Relaxed crystal structures

VTeO4 (P21/c), relaxed in r2SCAN+U+rVV10:
{"group": "P2_1/c", "cell": {"a": 4.27, "b": 13.406, "c": 5.423, "beta": 91.14}, "sites": [["V", "4e", 0.1684, 0.1597, 0.1642], ["Te", "4e", 0.4538, 0.6096, 0.8558], ["O", "4e", 0.2118, 0.6638, 0.3266], ["O", "4e", 0.2465, 0.0797, 0.8762], ["O", "4e", 0.2939, 0.2223, 0.4835], ["O", "4e", 0.3169, 0.0466, 0.3704]]}

Mn3Fe4V6O24 (P-1), relaxed in r2SCAN+U+rVV10:
{"group": "P-1", "cell": {"a": 6.68, "b": 8.133, "c": 9.754, "alpha": 105.57, "beta": 106.29, "gamma": 102.52}, "sites": [["Mn", "1a", 0, 0, 0], ["Mn", "2i", 0.2856, 0.808, 0.2932], ["Fe", "2i", 0.0473, 0.7103, 0.5183], ["Fe", "2i", 0.3799, 0.4563, 0.1098], ["V", "2i", 0.1026, 0.5914, 0.8339], ["V", "2i", 0.2212, 0.1544, 0.7722], ["V", "2i", 0.3962, 0.2353, 0.3709], ["O", "2i", 0.0106, 0.2081, 0.6603], ["O", "2i", 0.0692, 0.5505, 0.6427], ["O", "2i", 0.1304, 0.5338, 0.1516], ["O", "2i", 0.1327, 0.8028, 0.9187], ["O", "2i", 0.1845, 0.9371, 0.6936], ["O", "2i", 0.2186, 0.2041, 0.9584], ["O", "2i", 0.2364, 0.287, 0.471], ["O", "2i", 0.253, 0.0268, 0.2319], ["O", "2i", 0.3318, 0.5336, 0.9217], ["O", "2i", 0.3567, 0.7641, 0.5033], ["O", "2i", 0.4429, 0.3817, 0.28], ["O", "2i", 0.4692, 0.2684, 0.7717]]}

V3Si2O8 (P21/c), relaxed in r2SCAN+U+rVV10:
{"group": "P2_1/c", "cell": {"a": 5.789, "b": 4.824, "c": 10.081, "beta": 87.51}, "sites": [["V", "2a", 0, 0, 0], ["V", "4e", 0.2596, 1.0003, 0.2661], ["Si", "4e", 0.251, 0.4352, 0.0929], ["O", "4e", 0.2412, 0.7669, 0.1035], ["O", "4e", 0.2356, 0.1812, 0.4416], ["O", "4e", 0.0252, 0.2692, 0.1662], ["O", "4e", 0.4569, 0.291, 0.1756]]}
